Relaxed structures: amorphous SiO2/HfO2 with an oxide layer of 50% Ca and 50% Gd

Each slab has the added oxide between SiO2 below and HfO2 above. Learned potentials melted, quenched and relaxed it. DFT then relaxed only its middle, for up to 12 steps.

A slab (Ca4Gd4Hf24O106Si24), relaxed in r2SCAN:
162
Lattice="10.5 0 0 0 10.5 0 0 0 29" pbc="T T F"
O 3.003 5.303 5.426
O 2.218 7.992 5.459
O 0.328 6.162 5.659
O 0.389 10.054 5.696
O 3.007 0.001 5.989
O 3.948 2.685 5.979
Si 1.937 6.441 5.964
O 8.006 0.011 6.117
O 5.602 4.932 6.206
O 9.13 8.247 6.185
Si 1.809 9.397 6.221
Si 4.059 4.326 6.272
O 8.254 5.712 6.423
Si 9.542 6.713 6.537
Si 9.46 9.825 6.48
Si 3.913 1.186 6.698
O 5.473 0.71 6.854
Si 6.841 5.403 7.203
Si 6.946 0.243 7.36
O 2.064 6.485 7.589
O 3.537 4.511 7.752
O 1.465 8.93 7.784
O 6.519 6.773 8.027
O 9.767 10.467 7.97
O 3.166 1.264 8.144
O 10.076 6.903 8.063
O 6.835 9.361 8.23
O 7.665 1.368 8.311
O 7.048 4.171 8.258
Si 1.074 7.456 8.424
Si 9.141 1.09 8.986
Si 6.793 7.977 9.085
O 5.519 2.047 9.245
O 10.055 2.446 9.222
Si 3.228 4.683 9.268
Si 4.146 1.183 9.516
Si 6.079 3.566 9.569
O 1.883 3.838 9.557
O 4.698 4.354 9.79
O 8.281 7.752 9.801
O 4.214 10.067 9.783
O 3.034 6.15 9.938
O 0.729 7.735 9.97
Si 0.705 2.953 10.227
O 5.694 8.048 10.253
O 8.9 0.468 10.482
Si 9.702 7.636 10.586
O 1.213 1.549 10.756
O 3.67 1.888 10.895
Si 4.624 9.056 11.008
O 6.606 3.817 11.13
O 0.207 3.852 11.503
Si 3.328 6.296 11.526
O 9.812 6.294 11.509
O 9.729 8.792 11.721
Si 2.443 1.31 11.793
O 3.7 7.873 11.784
Si 9.148 10.319 11.955
O 5.289 10.031 12.101
O 2.494 10.229 12.051
O 4.423 5.281 12.163
Si 0.383 5.282 12.26
O 1.912 5.911 12.253
Si 5.889 4.513 12.49
O 7.789 9.947 12.752
O 10.169 0.545 12.937
O 6.848 5.769 12.945
O 2.11 1.978 13.225
Si 6.292 9.805 13.369
O 5.954 8.191 13.636
Ca 9.599 7.451 13.705
O 5.706 3.545 13.786
O 10.418 5.236 13.78
Hf 1.569 10.389 13.892
Ca 10.394 2.548 14.148
Si 6.415 6.709 14.236
O 0.994 8.5 14.301
Gd 3.613 7.887 14.584
O 6.105 0.192 14.659
O 3.268 9.979 14.794
O 5.076 6.097 14.92
O 7.798 7.006 15.03
O 8.509 3.233 15.182
Ca 3.199 4.066 15.41
O 0.833 0.696 15.549
Hf 6.695 3.224 15.635
O 1.056 3.448 15.916
Ca 9.725 4.983 16.081
O 5.055 8.37 16.271
Gd 4.678 0.174 16.452
O 3.407 2.149 16.485
O 2.658 7.34 16.475
Gd 0.932 8.814 16.576
Gd 7.756 8.405 16.888
O 6.232 1.881 17.012
O 6.691 4.673 16.966
O 9.828 7.133 17.043
Hf 1.538 1.907 17.07
O 9.47 9.791 17.113
O 3.569 5.037 17.458
Hf 4.357 6.973 17.564
O 2.506 10.297 17.606
O 6.448 9.987 17.974
O 10.067 1.656 18.121
O 9.883 4.768 18.252
O 6.363 7.125 18.259
O 1.608 3.119 18.84
Hf 6.57 4.912 18.947
O 0.826 8.543 18.932
Hf 6.358 1.642 19.016
Hf 10 6.69 19.041
O 4.218 8.38 19.029
Hf 9.721 10.218 18.997
O 7.781 3.238 19.208
O 5.08 3.295 19.163
Hf 3.259 4.208 19.205
O 8.397 8.542 19.204
Hf 9.893 3.17 19.312
Hf 2.508 9.47 19.383
Hf 6.261 8.792 19.515
O 4.807 0.417 19.723
O 8.077 0.656 19.742
O 4.67 5.757 19.652
O 1.211 5.866 19.727
O 8.176 5.89 19.737
O 1.105 0.412 19.784
O 2.903 2.087 21.305
O 6.4 2.087 21.302
O 9.901 2.089 21.302
O 2.903 7.334 21.289
O 6.407 7.338 21.288
O 9.91 7.335 21.286
O 2.907 4.805 21.488
O 6.405 4.808 21.481
O 9.905 4.807 21.486
O 2.905 10.059 21.493
O 6.404 10.061 21.497
O 9.906 10.061 21.49
Hf 1.155 0.676 21.784
Hf 4.654 0.676 21.789
Hf 8.156 0.676 21.786
Hf 1.157 5.922 21.769
Hf 4.655 5.924 21.767
Hf 8.156 5.925 21.767
Hf 2.905 3.34 22.887
Hf 6.404 3.343 22.882
Hf 9.903 3.341 22.884
Hf 2.905 8.583 22.877
Hf 6.406 8.585 22.878
Hf 9.907 8.584 22.874
O 1.155 7.286 23.245
O 4.659 7.291 23.24
O 8.158 7.292 23.24
O 1.151 2.042 23.259
O 4.656 2.045 23.262
O 8.153 2.047 23.258
O 1.155 4.485 23.302
O 4.656 4.489 23.303
O 8.152 4.491 23.301
O 1.155 9.729 23.306
O 4.652 9.732 23.311
O 8.158 9.733 23.307

A slab (Ca4Gd4Hf24O106Si24), relaxed in r2SCAN:
162
Lattice="10.5 0 0 0 10.5 0 0 0 29" pbc="T T F"
O 5.545 3.432 5.33
O 0.218 3.483 5.325
O 7.656 1.917 5.399
O 2.867 2.865 5.363
O 0.972 0.906 5.462
O 0.403 8.743 5.519
O 8.999 10.304 5.518
O 10.279 6.094 5.636
O 8.203 4.44 5.734
Si 1.363 2.436 5.852
Si 7.058 3.302 5.947
O 2.228 7.192 6.048
Si 0.024 10.211 6.04
Si 9.795 4.607 6.085
Si 4.264 2.882 6.209
Si 7.805 0.562 6.263
Si 0.621 7.326 6.259
O 6.435 10.212 6.259
O 4.045 9.175 6.508
O 4.459 1.349 6.738
Si 5.028 10.358 7.042
Si 3.308 7.849 7.057
O 4.31 6.599 7.347
O 1.403 2.57 7.473
O 6.815 3.069 7.517
O 4.238 3.925 7.467
O 10.083 4.404 7.697
O 0.079 10.281 7.677
O 8.265 0.832 7.808
O 0.199 7.421 7.843
O 2.075 5.135 7.878
Si 3.682 5.298 8.1
Si 1.043 3.939 8.273
O 2.537 8.238 8.446
O 5.268 10.115 8.621
Si 9.358 0.05 8.729
Si 7.098 3.619 9.019
O 6.947 5.293 9.004
Si 1.169 7.819 9.167
O 6.165 7.649 9.295
O 8.507 9.27 9.266
O 4.279 5.557 9.559
O 8.529 3.486 9.668
O 0.818 3.477 9.787
Si 5.793 6.156 9.796
O 9.829 1.056 9.874
O 5.893 3.148 9.945
Si 7.347 8.484 10.116
O 0.899 9.127 10.074
Gd 9.211 5.469 10.184
O 1.192 6.525 10.235
Si 4.971 10.247 10.266
Si 0.42 2.038 10.549
O 1.762 1.123 10.615
O 3.502 9.6 10.655
O 8.153 7.322 10.894
O 6.351 9.553 10.9
O 4.837 1.19 10.971
Si 1.952 10.045 10.996
Si 5.583 2.577 11.433
O 5.878 5.958 11.394
Si 1.728 6.204 11.889
O 10.325 2.524 11.95
O 4.566 3.714 12.145
O 3.337 6.153 12.111
O 1.225 4.713 12.202
O 9.198 4.984 12.265
Si 4.746 5.344 12.431
O 6.767 2.373 12.452
O 1.449 9.82 12.499
O 0.919 7.29 12.724
Si 10.374 3.959 12.767
O 9.351 8.994 13.012
Ca 8.155 6.946 13.304
Si 0.426 8.779 13.346
Ca 8.023 0.64 13.506
O 5.468 5.555 13.827
O 10.403 3.566 14.274
O 6.07 0.808 14.602
Gd 5.772 2.925 14.705
O 0.744 8.881 14.887
O 7.59 3.824 15.206
O 7.272 7.493 15.311
O 9.056 1.057 15.533
Ca 5.889 9.471 15.727
Hf 9.276 3.074 15.821
O 4.504 7.663 15.759
Hf 5.682 6.134 15.882
Ca 0.704 0.233 16.015
O 4.528 4.383 15.99
O 9.956 4.588 16.843
Gd 8.542 7.924 17.26
O 7.414 9.849 17.444
O 10.428 1.994 17.482
O 7.242 5.953 17.465
O 2.481 2.574 17.599
O 2.248 5.928 17.618
O 2.227 10.008 17.579
O 5.048 2.436 17.742
Gd 3.369 7.91 17.713
O 4.8 9.834 17.707
O 7.952 2.801 17.844
O 4.794 6.122 17.789
O 10.033 9.633 17.811
Hf 3.592 4.323 17.874
Hf 8.742 0.828 18.031
Hf 3.616 0.974 18.205
Hf 8.695 4.774 18.316
O 9.703 6.59 18.657
Hf 0.957 2.61 19.166
Hf 1.023 5.975 19.211
O 7.249 7.927 19.194
Hf 6.147 9.645 19.218
Hf 0.97 9.835 19.221
Hf 6.287 2.7 19.29
Hf 6.075 6.241 19.296
O 1.6 7.935 19.35
O 7.29 0.877 19.475
O 2.095 4.246 19.458
O 2.122 0.976 19.632
O 4.739 4.315 19.628
O 10.01 0.87 19.733
O 10.081 4.224 19.704
O 7.224 4.514 19.69
O 4.721 7.918 19.708
O 4.793 0.864 19.8
O 0.637 2.613 21.363
O 5.886 2.612 21.362
O 0.639 6.114 21.365
O 5.889 6.114 21.364
O 0.638 9.613 21.363
O 5.889 9.612 21.364
O 3.36 2.611 21.558
O 8.61 2.61 21.557
O 3.359 6.109 21.559
O 8.611 6.11 21.559
O 3.36 9.608 21.559
O 8.61 9.61 21.559
Hf 4.473 0.86 21.846
Hf 9.724 0.86 21.846
Hf 4.474 4.359 21.847
Hf 9.725 4.359 21.847
Hf 4.475 7.86 21.848
Hf 9.724 7.861 21.847
Hf 1.888 2.609 22.947
Hf 7.137 2.608 22.947
Hf 1.888 6.108 22.95
Hf 7.139 6.108 22.949
Hf 1.889 9.607 22.949
Hf 7.138 9.608 22.947
O 0.592 0.862 23.32
O 5.841 0.864 23.32
O 0.592 4.362 23.321
O 5.842 4.362 23.319
O 0.592 7.864 23.323
O 5.841 7.863 23.323
O 3.033 0.858 23.369
O 8.284 0.858 23.37
O 3.034 4.358 23.373
O 8.284 4.358 23.372
O 3.033 7.856 23.372
O 8.283 7.858 23.371

A slab (Ca4Gd4Hf24O106Si24), relaxed in r2SCAN:
162
Lattice="10.5 0 0 0 10.5 0 0 0 29" pbc="T T F"
O 1.528 5.65 5.351
O 10.086 7.745 5.45
O 7.409 8.107 5.538
O 4.692 8.739 5.491
O 2.846 0.21 5.599
O 0.362 1.265 5.626
O 2.357 2.89 5.552
O 3.949 4.829 5.976
Si 0.961 7.053 6.032
O 2.122 8.178 5.97
O 8.904 10.155 6.02
Si 1.901 1.433 6.114
Si 2.369 4.428 6.105
Si 8.849 8.543 6.171
Si 3.306 9.261 6.198
O 8.444 2.309 6.251
O 6.804 4.389 6.264
Si 5.981 8.136 6.302
Si 9.491 1.085 6.471
Si 5.364 5.053 6.745
O 5.612 6.641 6.785
Si 8.04 3.655 7.075
O 9.398 4.539 7.327
O 0.579 6.617 7.549
O 1.598 4.3 7.561
O 6.166 9.104 7.609
O 1.927 1.31 7.747
O 8.875 8.168 7.745
O 3.611 9.394 7.797
O 9.86 1.13 8.059
Si 0.256 5.11 8.065
O 5.057 4.369 8.176
O 7.438 3.297 8.552
Si 4.966 9.235 8.688
Si 0.757 1.27 8.863
Si 5.978 3.597 9.258
O 1.249 10.3 9.349
O 5.127 2.215 9.361
Si 9.039 8.181 9.372
O 4.838 7.814 9.473
O 0.004 4.899 9.632
O 7.952 9.293 9.816
O 2.905 6.042 9.855
O 4.851 10.265 9.9
O 8.698 6.721 10.069
O 10.426 8.435 10.201
O 0.684 2.101 10.273
Si 3.648 7.264 10.477
Si 5.263 1.161 10.55
Si 1.19 9.364 10.625
O 6.201 4.207 10.706
O 6.831 0.962 10.939
Ca 2.024 4.374 10.867
Si 9.727 5.652 10.93
O 2.536 8.505 10.958
O 9.181 0.625 11.246
Si 7.856 10.189 11.17
Ca 6.688 6.276 11.486
Si 0.092 1.299 11.692
O 8.641 4.848 11.783
O 4.504 1.668 11.872
O 0.475 5.918 11.878
O 4.436 7.096 11.891
O 1.033 10.431 11.898
Ca 7.793 2.833 12.083
O 7.464 9.231 12.364
O 10.231 2.422 12.738
O 2.257 3.855 12.974
Gd 3.348 8.398 13.356
Si 4.892 1.354 13.472
O 4.614 10.254 13.581
O 6.463 1.75 13.752
Ca 0.26 4.519 13.774
O 6.941 6.095 13.829
O 4.398 4.955 13.959
Si 3.235 3.811 14.225
O 3.962 2.349 14.364
Si 5.431 6.033 14.54
O 1.945 7.305 14.55
Gd 6.701 9.292 14.455
O 4.984 7.579 14.607
O 8.457 0.043 15.237
O 10.056 6.286 15.223
O 10.472 8.869 15.395
Si 0.699 7.453 15.541
O 2.349 4.142 15.568
Hf 8.079 6.006 15.607
O 8.563 4.029 15.85
Gd 7.461 1.784 15.906
O 5.975 5.405 15.94
O 5.797 0.076 15.998
O 7.827 7.98 16.073
Hf 9.176 9.502 16.763
O 1.179 7.479 17.157
O 9.311 1.979 17.463
O 3.63 0.292 17.611
Hf 2.349 4.418 17.571
O 3.91 5.802 17.586
O 0.397 10.356 17.624
O 4.174 3.367 17.733
O 0.329 5.019 17.725
O 7.691 5.66 17.677
O 3.919 8.415 17.674
O 7.537 -0.001 17.76
Hf 5.652 4.664 17.781
Hf 5.452 9.834 17.778
O 6.929 3.037 18.038
Hf 9.076 4.007 17.972
Hf 2.155 9.437 18.034
O 1.681 2.756 18.504
O 9.292 7.97 18.548
O 6.001 8.1 18.946
Hf 0.227 1.414 19.039
Hf 0.478 6.684 19.024
Gd 3.663 1.789 19.112
Hf 3.941 7.032 19.131
Hf 7.684 1.435 19.181
Hf 7.666 7.024 19.192
O 5.707 0.556 19.483
O 2.243 5.512 19.501
O 2.1 8.037 19.46
O 2.002 0.269 19.63
O 9.229 2.873 19.64
O 5.691 5.559 19.575
O 9.207 0.221 19.724
O 9.227 5.604 19.66
O 0.445 1.466 21.261
O 3.946 1.465 21.263
O 7.448 1.468 21.262
O 0.448 6.714 21.26
O 3.946 6.715 21.258
O 7.446 6.717 21.26
O 0.45 4.189 21.457
O 3.948 4.188 21.457
O 7.448 4.19 21.456
O 0.453 9.44 21.458
O 3.949 9.438 21.458
O 7.448 9.44 21.457
Hf 2.201 0.054 21.748
Hf 5.699 0.054 21.747
Hf 9.2 0.053 21.745
Hf 2.199 5.303 21.744
Hf 5.699 5.304 21.744
Hf 9.199 5.304 21.743
Hf 0.449 2.717 22.846
Hf 3.949 2.718 22.847
Hf 7.449 2.718 22.845
Hf 0.45 7.967 22.845
Hf 3.948 7.966 22.845
Hf 7.447 7.968 22.844
O 2.197 1.425 23.217
O 5.698 1.425 23.217
O 9.199 1.421 23.218
O 2.201 6.675 23.214
O 5.697 6.674 23.215
O 9.197 6.672 23.215
O 2.199 3.866 23.274
O 5.699 3.866 23.271
O 9.199 3.863 23.268
O 2.199 9.115 23.276
O 5.698 9.115 23.273
O 9.199 9.112 23.268

A slab (Ca4Gd4Hf24O106Si24), relaxed in r2SCAN:
162
Lattice="10.5 0 0 0 10.5 0 0 0 29" pbc="T T F"
O 2.196 9.582 5.242
O 3.457 1.497 5.381
O 4.907 9.695 5.401
O 2.229 6.995 5.527
O 3.56 4.339 5.624
O 10.252 8.343 5.758
Si 3.481 10.419 5.812
Si 1.383 8.343 5.961
O 7.583 8.795 6.012
Si 3.714 2.834 6.311
Si 2.72 5.62 6.291
O 10.402 2.577 6.522
Si 6.082 9.27 6.477
O 9.355 0.16 6.597
O 1.267 4.969 6.612
Si 9.071 9.065 6.668
O 5.261 2.635 6.832
O 6.335 0.138 7.292
Si 0.986 3.529 7.286
O 5.471 8.047 7.341
Si 9.438 1.567 7.378
O 2.467 2.821 7.408
O 7.912 2.169 7.531
O 3.667 6.087 7.537
O 3.37 10.364 7.453
Si 6.341 1.71 7.648
O 1.453 8.596 7.567
Si 4.519 7.212 8.35
O 9.073 8.654 8.257
Si 2.511 9.425 8.471
O 0.241 3.894 8.659
O 10.253 1.353 8.772
O 9.43 6.233 8.998
O 3.45 8.221 9.061
O 5.93 2.026 9.182
Si 8.99 7.689 9.57
O 1.825 10.271 9.616
Si 10.166 4.961 9.695
O 5.224 6.776 9.694
O 6.282 4.695 9.944
Si 0.793 1.002 9.987
O 7.571 7.314 10.229
Si 5.848 3.178 10.323
O 1.761 2.25 10.361
O 0.964 5.628 10.37
O 9.294 4.041 10.728
O 9.927 8.438 10.678
O 4.303 3.153 10.837
Si 6.489 6.175 10.772
O 0.043 0.501 11.334
Si 2.859 2.8 11.462
O 6.95 2.788 11.451
Gd 4.064 8.163 11.476
Si 8.146 3.829 11.873
Si 1.458 5.584 11.896
Si 9.885 9.551 11.899
O 2.133 4.112 12.121
O 7.484 5.322 12.065
O 2.457 6.81 12.123
O 5.747 6.926 12.068
O 8.318 9.944 12.113
O 2.917 1.779 12.686
O 0.14 5.638 12.839
O 8.811 2.964 13.126
O 3.468 9.313 13.063
O 0.165 9.119 13.223
O 6.005 0.163 13.343
Ca 0.723 2.236 13.49
Si 7.475 10.099 13.512
Gd 6.82 6.683 14.076
Gd 2.243 7.987 14.167
Gd 4.465 1.412 14.283
O 7.643 8.674 14.273
O 8.363 0.723 14.416
Si 7.996 2.33 14.483
O 8.632 5.193 14.498
Si 10.252 5.489 14.451
O 4.136 6.583 14.471
O 6.456 2.779 14.604
O 0.628 4.174 14.927
O 3.677 3.78 14.95
O 0.309 6.818 15.18
O 1.821 1.748 15.419
Si 4.066 5.288 15.421
Ca 9.878 8.982 15.498
O 8.699 2.903 15.835
O 1.742 9.285 15.806
O 5.647 5.306 15.976
Hf 1.972 3.519 16.318
Hf 7.508 4.538 16.331
O 7.94 6.591 16.274
O 4.161 0.667 16.421
O 2.83 5.516 16.565
Hf 1.904 0.32 16.881
O 10.471 0.083 17.342
O 6.632 3.104 17.623
O 3.516 2.922 17.722
O 0.613 2.97 17.683
O 0.062 8.07 17.737
O 6.958 0.519 17.834
Ca 8.927 1.613 17.813
Hf 5.242 1.489 17.886
Ca 5.542 6.852 17.941
O 3.455 7.825 17.887
O 7.282 8.318 18.009
Hf 1.713 6.794 18.071
Hf 8.836 6.975 18.053
O 10.4 5.59 18.244
O 7.723 5.281 18.309
O 2.043 10.298 18.868
O 4.958 0.013 19.223
O 2.131 5.24 19.249
O 5.216 5.103 19.323
Hf 0.032 9.453 19.293
Hf 0.308 3.951 19.383
Hf 6.996 9.653 19.363
Hf 3.596 3.902 19.473
Hf 6.87 3.932 19.468
Hf 3.589 9.066 19.462
O 8.882 10.488 19.563
O 8.89 3.113 19.744
O 1.745 7.92 19.848
O 5.313 2.584 19.867
O 9.042 7.888 19.893
O 5.379 8.095 19.917
O 1.883 2.798 20.009
O 0.108 3.946 21.545
O 3.607 3.944 21.546
O 7.11 3.946 21.545
O 0.108 9.194 21.527
O 3.604 9.193 21.527
O 7.107 9.194 21.529
O 0.109 1.423 21.736
O 3.612 1.42 21.735
O 7.111 1.422 21.737
O 0.108 6.668 21.728
O 3.609 6.668 21.73
O 7.109 6.667 21.729
Hf 1.861 2.537 22.031
Hf 5.36 2.537 22.032
Hf 8.86 2.538 22.031
Hf 1.859 7.785 22.012
Hf 5.359 7.785 22.011
Hf 8.86 7.783 22.012
Hf 0.109 5.204 23.125
Hf 3.609 5.205 23.125
Hf 7.108 5.204 23.126
Hf 0.11 10.448 23.115
Hf 3.61 10.446 23.114
Hf 7.111 10.448 23.116
O 1.857 3.912 23.5
O 5.359 3.913 23.5
O 8.858 3.912 23.501
O 1.858 6.354 23.545
O 5.359 6.355 23.547
O 8.858 6.354 23.547
O 1.86 9.159 23.48
O 5.358 9.159 23.478
O 8.862 9.157 23.48
O 1.86 1.098 23.551
O 5.362 1.097 23.554
O 8.86 1.097 23.553

A slab (Ca4Gd4Hf24O106Si24), relaxed in r2SCAN:
162
Lattice="10.5 0 0 0 10.5 0 0 0 29" pbc="T T F"
O 2.8 1.732 5.301
O 3.78 4.45 5.394
O 2.109 9.531 5.534
O 5.702 6.305 5.649
O 2.849 6.98 5.726
Si 4.111 5.93 6.045
Si 3.501 2.99 6.083
O 8.087 7.658 6.12
Si 2.239 0.499 6.232
O 0.204 7.961 6.432
Si 1.842 8.138 6.375
O 8.111 5.045 6.522
Si 7.133 6.383 6.521
O 4.866 2.257 6.574
O 9.102 10.183 6.637
O 0.777 1.049 6.659
O 8.94 2.442 6.947
Si 9.228 8.556 6.889
Si 9.775 1.052 7.246
O 2.535 3.349 7.348
O 3.264 0.193 7.513
Si 8.142 3.76 7.547
O 4.159 5.885 7.669
O 6.579 3.515 7.825
O 2.259 8.384 7.944
Si 5.511 2.351 8.048
O 6.653 6.576 8.064
O 4.837 8.443 8.078
Si 3.508 9.333 8.407
Si 5.133 6.892 8.512
O 8.918 8.432 8.48
O 6.283 1.079 8.694
O 9.939 0.973 8.866
Si 2.794 3.078 8.917
O 4.367 2.756 9.117
O 8.663 4.085 9.058
O 1.877 1.864 9.486
O 2.398 4.348 9.844
O 4.898 6.578 10.035
O 3.517 9.739 9.96
Si 0.412 1.473 10.055
Si 8.577 8.773 10.06
Si 6.917 0.928 10.219
O 8.053 10.296 10.163
Si 8.733 3.478 10.518
O 7.636 2.326 10.682
O 10.189 2.739 10.783
O 7.336 7.972 10.81
O 9.958 8.605 10.918
O 5.169 4.092 11.239
O 0.593 0.409 11.251
O 5.802 0.693 11.31
Si 4.814 5.614 11.34
Si 2.118 4.812 11.388
O 8.595 4.776 11.455
O 0.676 5.495 11.507
Si 3.511 9.5 11.587
O 3.27 5.869 11.845
O 2.057 8.695 11.815
Si 0.545 9.357 11.887
Gd 4.453 2.223 12.018
O 4.88 8.659 11.985
Si 6.306 7.849 12.086
O 2.357 3.483 12.336
Si 9.842 5.22 12.409
O 5.827 6.327 12.375
O 3.325 0.327 12.477
O 9.522 6.648 13.147
O 10.085 3.942 13.328
Ca 10.34 1.573 13.439
O 0.088 9.663 13.395
O 7.213 8.022 13.471
Si 2.546 3.585 14.076
O 4.042 2.839 14.17
Si 8.257 6.859 14.188
O 2.329 5.076 14.55
O 7.886 5.375 14.605
Ca 3.347 7.151 14.603
O 1.411 2.607 14.662
Ca 3.219 0.486 14.887
O 4.601 9.286 14.991
Gd 10.069 4.161 15.5
Ca 6.224 4.253 15.477
O 8.591 7.663 15.549
O 8.405 0.13 15.573
O 8.348 2.845 15.557
Gd 6.628 9.19 15.584
Gd 10.354 9.294 15.687
O 5.034 6.314 15.79
O 1.278 0.409 15.926
O 1.576 7.659 15.993
Hf 8.309 1.565 17.032
O 10.374 2.776 17.248
O 6.333 2.731 17.323
O 10.088 5.461 17.428
O 6.48 0.185 17.482
O 3.182 2.73 17.499
O 6.724 7.961 17.509
O 3.279 0.219 17.581
O 6.795 5.37 17.574
O 9.972 0.279 17.678
Hf 1.368 1.396 17.68
O 3.092 5.738 17.721
Hf 5.055 6.556 17.709
Hf 1.286 6.761 17.704
O 10.021 8.028 17.671
Hf 8.39 6.786 17.933
Hf 4.828 1.562 18.034
O 4.659 8.246 18.806
O 8.4 2.911 18.901
Hf 10.161 3.999 19.03
O 1.608 8.218 19.001
Hf 6.683 3.986 19.072
Hf 3.065 4.133 19.054
Hf 6.642 9.392 19.081
Hf 9.993 9.445 19.14
Hf 3.13 9.466 19.13
O 1.375 2.933 19.262
O 4.869 2.938 19.445
O 8.299 8.14 19.414
O 1.346 0.22 19.478
O 1.275 5.434 19.506
O 4.963 5.423 19.478
O 8.431 5.434 19.524
O 8.275 0.115 19.573
O 4.926 0.202 19.598
O 3.117 4.284 21.184
O 6.617 4.283 21.186
O 10.117 4.285 21.188
O 3.118 9.532 21.185
O 6.617 9.533 21.186
O 10.116 9.534 21.184
O 3.118 1.56 21.381
O 6.618 1.561 21.383
O 10.117 1.561 21.382
O 3.118 6.811 21.383
O 6.619 6.81 21.382
O 10.119 6.812 21.379
Hf 1.367 0.448 21.667
Hf 4.868 0.447 21.669
Hf 8.366 0.449 21.669
Hf 1.367 5.698 21.67
Hf 4.867 5.698 21.67
Hf 8.368 5.698 21.67
Hf 3.118 3.034 22.768
Hf 6.617 3.035 22.77
Hf 10.118 3.034 22.77
Hf 3.118 8.284 22.77
Hf 6.619 8.283 22.769
Hf 10.118 8.283 22.768
O 1.371 4.328 23.142
O 4.864 4.329 23.143
O 8.364 4.33 23.144
O 1.366 9.578 23.14
O 4.867 9.578 23.143
O 8.366 9.578 23.142
O 1.367 1.887 23.193
O 4.867 1.888 23.194
O 8.368 1.889 23.195
O 1.367 7.138 23.195
O 4.868 7.138 23.194
O 8.37 7.137 23.195

A slab (Ca4Gd4Hf24O106Si24), relaxed in r2SCAN:
162
Lattice="10.5 0 0 0 10.5 0 0 0 29" pbc="T T F"
O 2.996 5.014 5.1
O 5.246 6.572 5.441
O 5.366 3.873 5.501
Si 4.455 5.193 5.803
O 7.318 8.254 6.036
O 0.257 4.085 6.065
O 7.016 1.911 6.24
Si 1.819 4.564 6.168
O 10.146 8.079 6.39
Si 5.887 7.631 6.526
O 3.101 0.407 6.621
O 2.465 3.141 6.689
Si 5.922 2.995 6.761
O 1.563 6.036 6.831
O 4.772 8.794 6.779
Si 8.675 8.676 6.873
O 8.685 10.321 6.922
O 2.119 8.527 7.207
Si 8.118 1.306 7.274
Si 0.922 7.451 7.27
Si 3.167 1.871 7.369
O 9.255 2.443 7.385
Si 3.418 9.474 7.354
O 4.739 2.2 7.517
Si 10.026 3.853 7.518
O 4.248 5.209 7.461
O 6.521 4.073 7.852
O 9.201 5.213 7.919
O 6.17 6.789 7.899
O 8.483 7.932 8.299
Si 5.619 5.339 8.371
O 7.323 1.287 8.688
O 0.644 3.569 8.672
O 2.486 1.594 8.825
Si 9.276 6.598 8.817
O 0.328 7.123 8.764
O 3.622 9.763 8.957
Si 1.629 2.68 9.655
O 5.324 5.395 9.939
Si 7.411 2.264 10.043
O 8.261 3.659 9.954
O 8.762 6.206 10.31
O 3.003 3.342 10.389
Si 3.955 9.932 10.503
O 4.268 0.979 10.604
O 0.637 1.84 10.611
O 5.936 2.743 10.591
O 3.222 6.917 10.825
O 5.471 9.273 10.754
Si 4.345 2.491 10.973
O 10.097 9.832 11.008
O 8.373 1.446 11.117
Si 8.69 4.751 11.109
Si 4.506 6.119 11.168
Si 9.975 0.88 11.284
Ca 1.239 8.084 11.437
O 10.235 4.422 11.58
O 2.89 9.607 11.621
Si 6.292 8.441 11.789
O 5.75 6.972 11.979
O 7.698 4.634 12.378
O 4.443 5.016 12.372
O 4.073 2.522 12.589
O 7.454 8.917 12.661
O 10.195 1.17 12.885
Si 0.549 4.77 12.99
O 2.016 4.015 13.092
O 0.775 6.358 13.07
Ca 2.014 0.576 13.192
Si 3.611 3.945 13.285
Ca 8.53 2.611 13.456
O 0.825 9.171 13.536
Gd 9.212 9.778 13.752
O 10.165 4.095 14.141
Gd 6.389 5.223 14.201
O 4.327 4.089 14.703
O 7.98 0.828 14.795
Gd 1.157 7.562 14.937
O 8.152 6.336 14.959
O 2.855 1.089 15.245
O 3.239 7.011 15.179
O 7.37 3.505 15.315
O 9.392 8.77 15.78
O 5.801 7.131 15.905
O 4.127 9.347 15.944
Gd 9.289 4.619 16.065
Si 4.272 7.739 16.132
Si 2.926 10.416 16.342
O 1.488 9.591 16.405
Hf 7.631 1.709 16.514
Ca 3.979 2.755 16.505
O 0.401 6.195 16.535
Hf 7.878 7.541 16.47
O 9.711 2.466 16.671
O 5.759 1.428 17.249
O 7.636 5.613 17.497
O 8.531 0.144 17.579
Hf 10.364 9.543 17.655
O 3.301 0.563 17.781
O 4.053 7.424 17.758
O 4.694 4.525 17.958
O 9.304 7.743 18.036
O 2.191 3.296 18.244
O 6.746 8.019 18.224
Hf 0.344 2.595 18.295
O 10 4.501 18.324
Hf 5.751 6.178 18.323
Hf 0.409 6.378 18.486
O 0.296 0.686 18.643
O 7.691 2.719 18.618
O 1.282 8.275 18.755
Hf 4.894 0.774 19.033
O 2.06 5.872 19.413
Hf 8.447 0.849 19.527
Hf 3.419 4.287 19.47
Hf 8.328 4.389 19.497
O 6.673 0.129 19.573
Hf 3.098 7.838 19.554
Hf 8.114 7.782 19.68
O 7.004 5.936 19.901
O 4.437 2.537 19.983
O 4.434 6.192 20.012
O 4.191 9.481 19.951
O 9.29 9.485 19.982
O 9.698 2.639 20.067
O 9.54 6.224 20.062
O 3.113 0.847 21.688
O 8.364 0.847 21.677
O 3.114 4.326 21.686
O 8.365 4.325 21.678
O 3.126 7.836 21.683
O 8.377 7.836 21.673
O 0.394 0.838 21.883
O 5.642 0.838 21.883
O 0.394 4.331 21.884
O 5.643 4.331 21.882
O 0.405 7.834 21.874
O 5.653 7.835 21.871
Hf 4.526 2.585 22.174
Hf 9.777 2.584 22.167
Hf 4.538 6.084 22.165
Hf 9.79 6.082 22.16
Hf 4.537 9.585 22.166
Hf 9.79 9.585 22.159
Hf 1.868 0.836 23.274
Hf 7.121 0.837 23.266
Hf 1.869 4.331 23.273
Hf 7.121 4.331 23.266
Hf 1.875 7.833 23.267
Hf 7.127 7.834 23.259
O 8.414 2.586 23.646
O 3.172 6.083 23.637
O 8.422 6.083 23.629
O 3.171 9.587 23.639
O 8.423 9.588 23.628
O 0.72 2.584 23.697
O 3.164 2.587 23.655
O 5.973 2.586 23.695
O 0.731 6.087 23.691
O 5.982 6.089 23.687
O 0.73 9.581 23.69
O 5.983 9.582 23.689
